Relaxed structures from a DFT study of interstitial O next to interstitial O in HfO2 (P21/c)

They can include metastable forms, forms that only their symmetry keeps from distorting, and reference structures, such as a clean host or a free molecule. Many lattices were held, and may come from another functional. Learned potentials proposed many of the starting structures, and made any amorphous part.

A supercell with the defect (48 Hf and 98 O atoms, charge -1, net moment 1 μB), relaxed in HSE06:
146
Lattice="-4.2489 10.3633 -5.2169 4.2489 10.3633 5.2169 11.0918 -5.1816 -5.2374" pbc="T T T"
Hf 7.71 5.366 -8.846
O 6.13 6.491 -7.924
O 6.641 3.842 -7.729
O 6.681 9.014 -7.73
O 8.46 0.861 -7.028
O 3.334 6.027 -6.991
O 8.468 11.241 -6.983
O 8.391 5.885 -6.859
Hf 5.106 10.135 -6.772
Hf 5.061 4.952 -6.719
Hf 7.291 2.374 -6.29
Hf 7.31 7.525 -6.296
Hf 2.195 7.58 -6.313
O 3.921 3.388 -6.082
O 9.019 -1.719 -6.038
O 9.053 3.392 -6.027
O 3.927 8.631 -6.048
O 9.043 8.597 -6.042
O -1.208 8.664 -6.001
O 10.943 -3.87 -5.373
O 10.864 1.276 -5.363
O 0.65 11.636 -5.351
O 5.75 11.621 -5.355
O 5.748 1.234 -5.335
O 0.619 6.436 -5.347
O 5.719 6.436 -5.317
O 10.854 6.435 -5.323
O 10.86 11.653 -5.322
O 6.218 3.911 -5.119
O 1.091 9.129 -5.114
O 6.221 9.099 -5.127
O -1.918 11.722 -4.74
O 8.054 1.714 -4.413
O 8.016 6.936 -4.379
O 2.856 7.033 -4.396
O 2.937 12.094 -4.422
O 8.04 12.113 -4.42
Hf 9.825 -2.386 -4.17
Hf 4.652 13.176 -4.158
Hf 4.591 2.776 -4.134
Hf 9.775 2.794 -4.149
Hf -0.47 8.012 -4.126
Hf 4.649 7.993 -4.137
Hf 9.758 7.976 -4.135
Hf 9.758 13.185 -4.144
Hf -0.459 13.24 -4.036
O 3.681 4.689 -3.777
Hf 1.738 5.441 -3.759
Hf 6.893 0.201 -3.705
Hf 12.021 0.207 -3.707
Hf 6.847 5.381 -3.691
Hf 12.004 5.394 -3.696
Hf 1.75 10.597 -3.702
Hf 6.876 10.577 -3.728
Hf 11.982 10.59 -3.692
O -2.512 12.531 -3.679
Hf 6.88 15.768 -3.701
O 8.612 9.516 -3.456
O 8.62 -0.884 -3.431
O 8.605 4.324 -3.443
O 3.482 9.529 -3.437
O 3.469 14.68 -3.431
O 8.591 14.691 -3.414
O -1.659 9.466 -3.341
O 5.306 11.697 -2.754
O 5.349 1.302 -2.74
O 10.449 1.326 -2.748
O 0.18 6.536 -2.74
O 5.309 6.538 -2.703
O 10.436 6.513 -2.726
O 0.169 11.69 -2.693
O 10.412 11.707 -2.725
O 5.306 16.883 -2.74
O 3.277 3.143 -2.553
O 5.791 -1.339 -2.508
O 10.908 3.848 -2.514
O 0.639 3.898 -2.536
O 5.824 3.859 -2.501
O 0.68 9.034 -2.497
O 5.779 9.034 -2.515
O 10.889 9.026 -2.498
O 0.699 14.213 -2.466
O 5.776 14.21 -2.524
O 2.51 0.839 -1.863
O 2.482 6.022 -1.861
O 7.61 11.209 -1.869
O 7.639 0.858 -1.815
O 7.618 6.04 -1.809
O 12.755 6.063 -1.825
O 2.493 11.24 -1.812
O 2.512 16.434 -1.821
Hf 4.145 4.865 -1.584
Hf 4.217 15.33 -1.556
Hf 4.234 -0.209 -1.544
Hf -0.905 4.977 -1.519
Hf 9.332 4.969 -1.548
Hf -0.9 10.123 -1.477
Hf 4.21 10.144 -1.547
Hf 9.325 10.143 -1.541
Hf -0.898 15.355 -1.458
Hf 1.447 2.468 -1.216
Hf 6.446 2.367 -1.103
Hf 11.563 2.394 -1.093
Hf 1.331 7.548 -1.103
Hf 6.414 7.529 -1.099
Hf 11.565 7.558 -1.086
Hf 1.323 12.731 -1.067
Hf 6.437 12.705 -1.135
Hf 1.338 17.933 -1.077
O 8.174 3.453 -0.823
O 13.286 3.489 -0.818
O 3.051 8.628 -0.823
O 8.15 8.633 -0.829
O 3.043 13.832 -0.813
O 2.838 3.713 -0.401
O 4.854 11.614 -0.151
O 4.857 6.405 -0.11
O 9.996 6.434 -0.127
O 5.333 3.895 0.111
O 10.473 3.937 0.099
O 0.206 3.979 0.089
O 0.253 9.111 0.117
O 5.346 9.087 0.1
O 10.465 9.092 0.104
O 0.238 14.298 0.139
O 5.373 14.28 0.093
O 0.234 19.498 0.133
O 7.213 11.95 0.658
O 2.064 6.918 0.797
O 7.177 6.889 0.78
O 12.319 6.895 0.789
O 2.074 12.087 0.802
O 2.074 17.268 0.805
Hf 3.789 7.975 1.08
Hf 8.895 7.979 1.057
Hf 3.785 13.185 1.063
Hf 5.991 5.405 1.51
Hf 6.01 10.557 1.489
O 2.636 9.504 1.806
O 7.722 9.454 1.805
O 2.594 14.674 1.803
O 2.7 4.466 1.922
O 4.474 11.725 2.445
O 4.46 6.541 2.52
O 4.926 9.04 2.729
Hf 3.395 10.181 3.703
